Relaxed structures: Fm-3m Co2MnSi(111) on Fm-3m CdF2(111)

1 cell of Co2MnSi(111) on 1 of CdF2(111), with [1-10] along [10-1]; the film is strained by −3.5% and −3.5% in the plane and +3.8% along its normal. The learned potential PET-MAD placed the film on the substrate, for up to three pairs of terminations. DFT then relaxed up to 6 Å on each side of the interface, with the rest of the substrate held and the rest of the film rigid, and the same atoms of each slab alone.

The slab of Fm-3m CdF2(111) alone (6 Cd and 12 F atoms), relaxed in r2SCAN+rVV10:
18
Lattice="3.8031 0 0 -1.9016 3.2936 0 0 0 30.24" pbc="T T F"
F 0.002 0.004 6.587
Cd 1.905 1.1 7.366
F 0.002 2.197 8.161
F 1.903 1.099 9.705
Cd 0.001 2.196 10.468
F 1.901 3.293 11.25
F 0 2.196 12.789
Cd 0 0 13.565
F 1.902 1.098 14.342
F 0 0 15.894
Cd 1.902 1.098 16.671
F 0 2.196 17.447
F 1.901 1.098 18.993
Cd -0.001 2.196 19.764
F 3.803 0 20.536
F -0.001 2.197 22.087
Cd -0.001 0.001 22.858
F 1.9 1.099 23.638

The strained slab of Fm-3m Co2MnSi(111) alone (8 Co, 4 Mn and 4 Si atoms), relaxed in r2SCAN+rVV10:
16
Lattice="3.8031 0 0 -1.9016 3.2936 0 0 0 25.6" pbc="T T F"
Mn 1.909 1.102 6.473
Co 0.007 0.004 7.524
Si 0.006 2.2 8.315
Co 1.907 1.103 9.077
Mn 0.005 0.005 9.942
Co 0.005 2.201 10.782
Si 1.907 1.102 11.578
Co 0.006 0.004 12.382
Mn 0.006 2.2 13.218
Co 1.907 1.102 14.053
Si 0.006 0.004 14.888
Co 0.006 2.2 15.723
Mn 1.907 1.102 16.559
Co 0.006 0.004 17.394
Si 0.006 2.2 18.229
Co 1.907 1.102 19.065

The interface (6 Cd, 8 Co, 12 F, 4 Mn and 4 Si atoms), relaxed in r2SCAN+rVV10:
34
Lattice="3.8031 0 0 -1.9016 3.2936 0 0 0 44.8" pbc="T T F"
F 0.002 0.004 6.638
Cd 1.905 1.1 7.417
F 0.002 2.197 8.213
F 1.903 1.099 9.756
Cd 0.001 2.196 10.519
F 1.901 3.293 11.301
F 0 2.196 12.84
Cd 0 0 13.616
F 1.902 1.098 14.393
F 0 0 15.945
Cd 1.902 1.098 16.722
F 0 2.196 17.498
F 1.904 1.1 19.064
Cd 0.004 2.198 19.806
F 0.005 0.003 20.628
F 0.01 2.196 22.185
Cd 0.011 0.001 22.912
F 1.914 1.099 23.714
Co 1.93 1.104 25.655
Mn 0.029 0.007 26.547
Co 0.031 2.202 27.391
Si 1.932 1.105 28.119
Co 0.032 0.007 28.995
Mn 0.032 2.202 29.811
Co 1.934 1.105 30.645
Si 0.033 0.007 31.428
Co 0.033 2.203 32.264
Mn 1.934 1.105 33.099
Co 0.033 0.007 33.934
Si 0.033 2.203 34.77
Co 1.934 1.105 35.605
Mn 0.033 0.007 36.44
Co 0.033 2.203 37.275
Si 1.934 1.105 38.111

The strained slab of Fm-3m Co2MnSi(111) alone (8 Co, 4 Mn and 4 Si atoms), relaxed in r2SCAN+rVV10:
16
Lattice="3.8031 0 0 -1.9016 3.2936 0 0 0 25.6" pbc="T T F"
Co 1.95 1.107 6.662
Mn 0.047 0.01 7.505
Co 0.048 2.205 8.318
Si 1.949 1.107 9.092
Co 0.048 0.009 9.945
Mn 0.048 2.205 10.758
Co 1.949 1.107 11.595
Si 0.048 0.009 12.382
Co 0.048 2.205 13.218
Mn 1.949 1.107 14.053
Co 0.048 0.009 14.888
Si 0.048 2.205 15.723
Co 1.949 1.107 16.559
Mn 0.048 0.009 17.394
Co 0.048 2.205 18.229
Si 1.949 1.107 19.065

The interface (6 Cd, 8 Co, 12 F, 4 Mn and 4 Si atoms), relaxed in r2SCAN+rVV10:
34
Lattice="3.8031 0 0 -1.9016 3.2936 0 0 0 44.8" pbc="T T F"
F 0.002 0.004 6.608
Cd 1.905 1.1 7.386
F 0.002 2.197 8.182
F 1.903 1.099 9.726
Cd 0.001 2.196 10.488
F 1.901 3.293 11.271
F 0 2.196 12.81
Cd 0 0 13.586
F 1.902 1.098 14.363
F 0 0 15.915
Cd 1.902 1.098 16.692
F 0 2.196 17.468
F 1.902 1.099 19.022
Cd 0.001 2.197 19.766
F 0.001 0.001 20.573
F 0.001 2.196 22.105
Cd 0.002 0.001 22.872
F 1.903 1.099 23.497
Si 1.905 1.099 25.308
Co 0.002 0.002 25.968
Mn 0.004 2.197 26.604
Co 1.908 1.098 27.636
Si 0.006 0 28.4
Co 0.005 2.197 29.173
Mn 1.907 1.099 30.047
Co 0.007 0 30.845
Si 0.007 2.196 31.68
Co 1.909 1.098 32.515
Mn 0.007 0 33.351
Co 0.007 2.196 34.186
Si 1.909 1.098 35.021
Co 0.007 0 35.856
Mn 0.007 2.196 36.692
Co 1.909 1.098 37.527

The strained slab of Fm-3m Co2MnSi(111) alone (8 Co, 4 Mn and 4 Si atoms), relaxed in r2SCAN+rVV10:
16
Lattice="3.8031 0 0 -1.9016 3.2936 0 0 0 25.6" pbc="T T F"
Si 1.924 1.119 6.84
Co 0.022 0.022 7.529
Mn 0.022 2.217 8.165
Co 1.925 1.118 9.165
Si 0.023 0.021 9.931
Co 0.022 2.217 10.715
Mn 1.923 1.119 11.585
Co 0.023 0.021 12.382
Si 0.023 2.217 13.218
Co 1.924 1.119 14.053
Mn 0.023 0.021 14.888
Co 0.023 2.217 15.723
Si 1.924 1.119 16.559
Co 0.023 0.021 17.394
Mn 0.023 2.217 18.229
Co 1.924 1.119 19.065
